Relaxed structures: Sr2CuInO3S

Biaxial strain was applied to Sr2CuInO3S in the (001) plane. Positive strain is tensile. The atoms and the rest of the lattice relaxed, so that the only stress is the imposed one.

Sr2CuInO3S (P4/nmm), relaxed in HSE06 (our DFT code):
{"group": "P4/nmm", "origin": 2, "cell": {"a": 4.092, "c": 15.548}, "sites": [["Cu", "2a", 0.25, 0.75, 0], ["In", "2c", 0.25, 0.25, 0.3011], ["O", "2c", 0.25, 0.25, 0.4351], ["O", "4f", 0.25, 0.75, 0.2771], ["S", "2c", 0.25, 0.25, 0.086], ["Sr", "2c", 0.25, 0.25, 0.5861], ["Sr", "2c", 0.25, 0.25, 0.8218]]}

Sr2CuInO3S (P4/nmm), relaxed in PBEsol (our DFT code):
{"group": "P4/nmm", "origin": 2, "cell": {"a": 4.074, "c": 15.328}, "sites": [["Cu", "2a", 0.25, 0.75, 0], ["In", "2c", 0.25, 0.25, 0.2991], ["O", "2c", 0.25, 0.25, 0.4354], ["O", "4f", 0.25, 0.75, 0.2737], ["S", "2c", 0.25, 0.25, 0.0833], ["Sr", "2c", 0.25, 0.25, 0.5875], ["Sr", "2c", 0.25, 0.25, 0.8254]]}

Sr2CuInO3S (P4/nmm), relaxed in r2SCAN (our DFT code):
{"group": "P4/nmm", "origin": 2, "cell": {"a": 4.09, "c": 15.519}, "sites": [["Cu", "2a", 0.25, 0.75, 0], ["In", "2c", 0.25, 0.25, 0.3003], ["O", "2c", 0.25, 0.25, 0.4349], ["O", "4f", 0.25, 0.75, 0.276], ["S", "2c", 0.25, 0.25, 0.0842], ["Sr", "2c", 0.25, 0.25, 0.5868], ["Sr", "2c", 0.25, 0.25, 0.8233]]}

Sr2CuInO3S (P4/nmm), relaxed in AM05 (VASP):
{"group": "P4/nmm", "origin": 2, "cell": {"a": 4.085, "c": 15.412}, "sites": [["Cu", "2a", 0.25, 0.75, 0], ["In", "2c", 0.25, 0.25, 0.2992], ["O", "2c", 0.25, 0.25, 0.435], ["O", "4f", 0.25, 0.75, 0.2738], ["S", "2c", 0.25, 0.25, 0.0826], ["Sr", "2c", 0.25, 0.25, 0.5874], ["Sr", "2c", 0.25, 0.25, 0.8256]]}

Sr2CuInO3S (P4/nmm), relaxed in vdW-DF3-opt1 (Quantum ESPRESSO):
{"group": "P4/nmm", "origin": 2, "cell": {"a": 4.076, "c": 15.333}, "sites": [["Cu", "2a", 0.25, 0.75, 0], ["In", "2c", 0.25, 0.25, 0.299], ["O", "2c", 0.25, 0.25, 0.4352], ["O", "4f", 0.25, 0.75, 0.2739], ["S", "2c", 0.25, 0.25, 0.0847], ["Sr", "2c", 0.25, 0.25, 0.5878], ["Sr", "2c", 0.25, 0.25, 0.8255]]}

Sr2CuInO3S (P4/nmm), relaxed in r2SCAN+D3(BJ)-ATM (our DFT code):
{"group": "P4/nmm", "origin": 2, "cell": {"a": 4.08, "c": 15.427}, "sites": [["Cu", "2a", 0.25, 0.75, 0], ["In", "2c", 0.25, 0.25, 0.2995], ["O", "2c", 0.25, 0.25, 0.4348], ["O", "4f", 0.25, 0.75, 0.2753], ["S", "2c", 0.25, 0.25, 0.0843], ["Sr", "2c", 0.25, 0.25, 0.5872], ["Sr", "2c", 0.25, 0.25, 0.8242]]}

Sr2CuInO3S (P4/nmm), relaxed in LDA+U (SIESTA):
{"group": "P4/nmm", "origin": 2, "cell": {"a": 4.053, "c": 15.105}, "sites": [["Cu", "2a", 0.25, 0.75, 0], ["In", "2c", 0.25, 0.25, 0.2981], ["O", "2c", 0.25, 0.25, 0.4355], ["O", "4f", 0.25, 0.75, 0.2726], ["S", "2c", 0.25, 0.25, 0.0854], ["Sr", "2c", 0.25, 0.25, 0.5892], ["Sr", "2c", 0.25, 0.25, 0.8264]]}

Sr2CuInO3S (P4/nmm), -0.8% biaxial strain in the (001) plane, relaxed in HSE06 (our DFT code):
{"group": "P4/nmm", "origin": 2, "cell": {"a": 4.059, "c": 15.671}, "sites": [["Cu", "2a", 0.25, 0.75, 0], ["In", "2c", 0.25, 0.25, 0.3022], ["O", "2c", 0.25, 0.25, 0.4354], ["O", "4f", 0.25, 0.75, 0.2773], ["S", "2c", 0.25, 0.25, 0.0864], ["Sr", "2c", 0.25, 0.25, 0.5857], ["Sr", "2c", 0.25, 0.25, 0.8218]]}

Sr2CuInO3S (P4/nmm), -0.8% biaxial strain in the (001) plane, relaxed in PBEsol (our DFT code):
{"group": "P4/nmm", "origin": 2, "cell": {"a": 4.042, "c": 15.455}, "sites": [["Cu", "2a", 0.25, 0.75, 0], ["In", "2c", 0.25, 0.25, 0.3002], ["O", "2c", 0.25, 0.25, 0.4357], ["O", "4f", 0.25, 0.75, 0.2737], ["S", "2c", 0.25, 0.25, 0.0837], ["Sr", "2c", 0.25, 0.25, 0.587], ["Sr", "2c", 0.25, 0.25, 0.8254]]}

Sr2CuInO3S (P4/nmm), -0.8% biaxial strain in the (001) plane, relaxed in r2SCAN (our DFT code):
{"group": "P4/nmm", "origin": 2, "cell": {"a": 4.058, "c": 15.643}, "sites": [["Cu", "2a", 0.25, 0.75, 0], ["In", "2c", 0.25, 0.25, 0.3013], ["O", "2c", 0.25, 0.25, 0.4352], ["O", "4f", 0.25, 0.75, 0.2761], ["S", "2c", 0.25, 0.25, 0.0846], ["Sr", "2c", 0.25, 0.25, 0.5864], ["Sr", "2c", 0.25, 0.25, 0.8233]]}

Sr2CuInO3S (P4/nmm), -0.8% biaxial strain in the (001) plane, relaxed in r2SCAN+D3(BJ)-ATM (our DFT code):
{"group": "P4/nmm", "origin": 2, "cell": {"a": 4.048, "c": 15.553}, "sites": [["Cu", "2a", 0.25, 0.75, 0], ["In", "2c", 0.25, 0.25, 0.3007], ["O", "2c", 0.25, 0.25, 0.4351], ["O", "4f", 0.25, 0.75, 0.2754], ["S", "2c", 0.25, 0.25, 0.0847], ["Sr", "2c", 0.25, 0.25, 0.5868], ["Sr", "2c", 0.25, 0.25, 0.8242]]}

Sr2CuInO3S (P4/nmm), +0.8% biaxial strain in the (001) plane, relaxed in HSE06 (our DFT code):
{"group": "P4/nmm", "origin": 2, "cell": {"a": 4.125, "c": 15.428}, "sites": [["Cu", "2a", 0.25, 0.75, 0], ["In", "2c", 0.25, 0.25, 0.3001], ["O", "2c", 0.25, 0.25, 0.4349], ["O", "4f", 0.25, 0.75, 0.277], ["S", "2c", 0.25, 0.25, 0.0855], ["Sr", "2c", 0.25, 0.25, 0.5865], ["Sr", "2c", 0.25, 0.25, 0.8218]]}

Sr2CuInO3S (P4/nmm), +0.8% biaxial strain in the (001) plane, relaxed in PBEsol (our DFT code):
{"group": "P4/nmm", "origin": 2, "cell": {"a": 4.107, "c": 15.205}, "sites": [["Cu", "2a", 0.25, 0.75, 0], ["In", "2c", 0.25, 0.25, 0.2979], ["O", "2c", 0.25, 0.25, 0.4351], ["O", "4f", 0.25, 0.75, 0.2736], ["S", "2c", 0.25, 0.25, 0.0828], ["Sr", "2c", 0.25, 0.25, 0.5879], ["Sr", "2c", 0.25, 0.25, 0.8253]]}

Sr2CuInO3S (P4/nmm), +0.8% biaxial strain in the (001) plane, relaxed in r2SCAN (our DFT code):
{"group": "P4/nmm", "origin": 2, "cell": {"a": 4.123, "c": 15.396}, "sites": [["Cu", "2a", 0.25, 0.75, 0], ["In", "2c", 0.25, 0.25, 0.2991], ["O", "2c", 0.25, 0.25, 0.4346], ["O", "4f", 0.25, 0.75, 0.2758], ["S", "2c", 0.25, 0.25, 0.0837], ["Sr", "2c", 0.25, 0.25, 0.5873], ["Sr", "2c", 0.25, 0.25, 0.8234]]}

Sr2CuInO3S (P4/nmm), +0.8% biaxial strain in the (001) plane, relaxed in r2SCAN+D3(BJ)-ATM (our DFT code):
{"group": "P4/nmm", "origin": 2, "cell": {"a": 4.113, "c": 15.305}, "sites": [["Cu", "2a", 0.25, 0.75, 0], ["In", "2c", 0.25, 0.25, 0.2984], ["O", "2c", 0.25, 0.25, 0.4345], ["O", "4f", 0.25, 0.75, 0.2751], ["S", "2c", 0.25, 0.25, 0.0838], ["Sr", "2c", 0.25, 0.25, 0.5877], ["Sr", "2c", 0.25, 0.25, 0.8243]]}

Sr2CuInO3S (P4/nmm), +1.6% biaxial strain in the (001) plane, relaxed in HSE06 (our DFT code):
{"group": "P4/nmm", "origin": 2, "cell": {"a": 4.157, "c": 15.31}, "sites": [["Cu", "2a", 0.25, 0.75, 0], ["In", "2c", 0.25, 0.25, 0.299], ["O", "2c", 0.25, 0.25, 0.4346], ["O", "4f", 0.25, 0.75, 0.2767], ["S", "2c", 0.25, 0.25, 0.0851], ["Sr", "2c", 0.25, 0.25, 0.5869], ["Sr", "2c", 0.25, 0.25, 0.8219]]}

Sr2CuInO3S (P4/nmm), +1.6% biaxial strain in the (001) plane, relaxed in PBEsol (our DFT code):
{"group": "P4/nmm", "origin": 2, "cell": {"a": 4.139, "c": 15.084}, "sites": [["Cu", "2a", 0.25, 0.75, 0], ["In", "2c", 0.25, 0.25, 0.2967], ["O", "2c", 0.25, 0.25, 0.4348], ["O", "4f", 0.25, 0.75, 0.2734], ["S", "2c", 0.25, 0.25, 0.0822], ["Sr", "2c", 0.25, 0.25, 0.5884], ["Sr", "2c", 0.25, 0.25, 0.8254]]}

Sr2CuInO3S (P4/nmm), +1.6% biaxial strain in the (001) plane, relaxed in r2SCAN (our DFT code):
{"group": "P4/nmm", "origin": 2, "cell": {"a": 4.156, "c": 15.276}, "sites": [["Cu", "2a", 0.25, 0.75, 0], ["In", "2c", 0.25, 0.25, 0.298], ["O", "2c", 0.25, 0.25, 0.4343], ["O", "4f", 0.25, 0.75, 0.2756], ["S", "2c", 0.25, 0.25, 0.0832], ["Sr", "2c", 0.25, 0.25, 0.5877], ["Sr", "2c", 0.25, 0.25, 0.8234]]}

Sr2CuInO3S (P4/nmm), +1.6% biaxial strain in the (001) plane, relaxed in AM05 (VASP):
{"group": "P4/nmm", "origin": 2, "cell": {"a": 4.151, "c": 15.172}, "sites": [["Cu", "2a", 0.25, 0.75, 0], ["In", "2c", 0.25, 0.25, 0.2969], ["O", "2c", 0.25, 0.25, 0.4345], ["O", "4f", 0.25, 0.75, 0.2734], ["S", "2c", 0.25, 0.25, 0.0816], ["Sr", "2c", 0.25, 0.25, 0.5882], ["Sr", "2c", 0.25, 0.25, 0.8256]]}

Sr2CuInO3S (P4/nmm), +1.6% biaxial strain in the (001) plane, relaxed in vdW-DF3-opt1 (Quantum ESPRESSO):
{"group": "P4/nmm", "origin": 2, "cell": {"a": 4.141, "c": 15.09}, "sites": [["Cu", "2a", 0.25, 0.75, 0], ["In", "2c", 0.25, 0.25, 0.2966], ["O", "2c", 0.25, 0.25, 0.4346], ["O", "4f", 0.25, 0.75, 0.2735], ["S", "2c", 0.25, 0.25, 0.0836], ["Sr", "2c", 0.25, 0.25, 0.5887], ["Sr", "2c", 0.25, 0.25, 0.8256]]}

Sr2CuInO3S (P4/nmm), +1.6% biaxial strain in the (001) plane, relaxed in r2SCAN+D3(BJ)-ATM (our DFT code):
{"group": "P4/nmm", "origin": 2, "cell": {"a": 4.145, "c": 15.184}, "sites": [["Cu", "2a", 0.25, 0.75, 0], ["In", "2c", 0.25, 0.25, 0.2972], ["O", "2c", 0.25, 0.25, 0.4342], ["O", "4f", 0.25, 0.75, 0.2748], ["S", "2c", 0.25, 0.25, 0.0832], ["Sr", "2c", 0.25, 0.25, 0.5881], ["Sr", "2c", 0.25, 0.25, 0.8244]]}

Sr2CuInO3S (P4/nmm), +1.6% biaxial strain in the (001) plane, relaxed in LDA+U (SIESTA):
{"group": "P4/nmm", "origin": 2, "cell": {"a": 4.118, "c": 14.857}, "sites": [["Cu", "2a", 0.25, 0.75, 0], ["In", "2c", 0.25, 0.25, 0.2954], ["O", "2c", 0.25, 0.25, 0.4348], ["O", "4f", 0.25, 0.75, 0.2721], ["S", "2c", 0.25, 0.25, 0.0844], ["Sr", "2c", 0.25, 0.25, 0.5902], ["Sr", "2c", 0.25, 0.25, 0.8265]]}

Sr2CuInO3S (P4/nmm), +1.6% biaxial strain in the (001) plane, other dimensions held, relaxed in HSE06 (our DFT code):
{"group": "P4/nmm", "origin": 2, "cell": {"a": 4.157, "c": 15.55}, "sites": [["Cu", "2a", 0.25, 0.75, 0], ["In", "2c", 0.25, 0.25, 0.3009], ["O", "2c", 0.25, 0.25, 0.4349], ["O", "4f", 0.25, 0.75, 0.2781], ["S", "2c", 0.25, 0.25, 0.0852], ["Sr", "2c", 0.25, 0.25, 0.586], ["Sr", "2c", 0.25, 0.25, 0.8204]]}

Sr2CuInO3S (P4/nmm), +1.6% biaxial strain in the (001) plane, other dimensions held, relaxed in PBEsol (our DFT code):
{"group": "P4/nmm", "origin": 2, "cell": {"a": 4.139, "c": 15.328}, "sites": [["Cu", "2a", 0.25, 0.75, 0], ["In", "2c", 0.25, 0.25, 0.2985], ["O", "2c", 0.25, 0.25, 0.435], ["O", "4f", 0.25, 0.75, 0.2746], ["S", "2c", 0.25, 0.25, 0.0821], ["Sr", "2c", 0.25, 0.25, 0.5873], ["Sr", "2c", 0.25, 0.25, 0.824]]}

Sr2CuInO3S (P4/nmm), +1.6% biaxial strain in the (001) plane, other dimensions held, relaxed in r2SCAN (our DFT code):
{"group": "P4/nmm", "origin": 2, "cell": {"a": 4.156, "c": 15.518}, "sites": [["Cu", "2a", 0.25, 0.75, 0], ["In", "2c", 0.25, 0.25, 0.2998], ["O", "2c", 0.25, 0.25, 0.4346], ["O", "4f", 0.25, 0.75, 0.2769], ["S", "2c", 0.25, 0.25, 0.0832], ["Sr", "2c", 0.25, 0.25, 0.5868], ["Sr", "2c", 0.25, 0.25, 0.822]]}

Sr2CuInO3S (P4/nmm), +1.6% biaxial strain in the (001) plane, other dimensions held, relaxed in r2SCAN+D3(BJ)-ATM (our DFT code):
{"group": "P4/nmm", "origin": 2, "cell": {"a": 4.145, "c": 15.428}, "sites": [["Cu", "2a", 0.25, 0.75, 0], ["In", "2c", 0.25, 0.25, 0.299], ["O", "2c", 0.25, 0.25, 0.4344], ["O", "4f", 0.25, 0.75, 0.2761], ["S", "2c", 0.25, 0.25, 0.0832], ["Sr", "2c", 0.25, 0.25, 0.5872], ["Sr", "2c", 0.25, 0.25, 0.823]]}
